Monoclinic CaZnSi from first principles

CaZnSi was built from CaZnAl (C2/m; itself a constructed crystal) by replacing Al by Si.

r2SCAN: meta-GGA DFT, gave the structure
HSE06: hybrid DFT, relaxed for itself

Computing times, on virtual CPUs of a shared AMD EPYC server
Method | k-points | One run
r2SCAN | 10×10×7 | 67 s on 1 CPU
r2SCAN+SOC | 10×10×7 | 1.7 min on 2 CPUs
HSE06 | 8×8×6 | 67 s on 4 CPUs
One run is the wall time to compute the 6-atom cell from scratch, at fixed geometry with those k-points, plus any analysis of its bands, orbitals and charges, which differs between methods.

The plasma energy is the unscreened one, from the bands' slopes on the Fermi surface, which was sampled on a fine grid of its own, and not on the k-mesh. It is not the plasmon's energy, which is shifted by transitions between bands. Among metals that have been measured, Drude fits to optical data mostly come within 10% of such values for simple and noble metals. They are up to about 40% lower for transition metals and their compounds, and lower still for strongly correlated ones. The mean over directions is a root mean square. The resistivity is only the part that phonons cause in a perfect, ordered crystal, by the Boltzmann equation with harmonic phonons and no thermal expansion. In tests, half of 74 compounds measured 1.1 to 2 times r2SCAN's value, or 1.2 to 2.1 times PBEsol's, in part from their defects. A quarter measured more, carbides often several times as much, and a few about a third less than was computed. The mean over directions is the inverse of the mean conductivity, and is near a polycrystal's value. HSE06 tends to make a metal's bands too wide and its moments too large, so a GGA is often nearer to measurement.

The crystal is monoclinic (C2/m). Its primitive cell in extended XYZ format, in Å:
6
Lattice="5.2429 -2.1723 -0.0672 5.2429 2.1723 -0.0672 -4.9922 0 5.2312" pbc="T T T"
Si -0.849 0 4.635
Si 6.343 0 0.462
Ca -0.999 0 1.551
Ca 6.493 0 3.546
Zn 2.172 0 1.343
Zn 3.321 0 3.754

At 0 K, r2SCAN finds no imaginary vibration in a supercell of 108 atoms.

Formation energy (eV/atom): r2SCAN gives −0.441, HSE06 gives −0.382
Volume per atom (Å³): r2SCAN gives 19.62, HSE06 gives 19.99
Resistivity from phonons at 300 K (mean over directions), in μΩ cm: r2SCAN gives 52.9
Drude plasma energy (mean over directions), in eV: r2SCAN gives 2.81

It has no band gap in r2SCAN. It has none in HSE06 either. PBEsol in a DFT program disagrees on the resistivity from phonons at 300 K (mean over directions), giving 37.7 μΩ cm.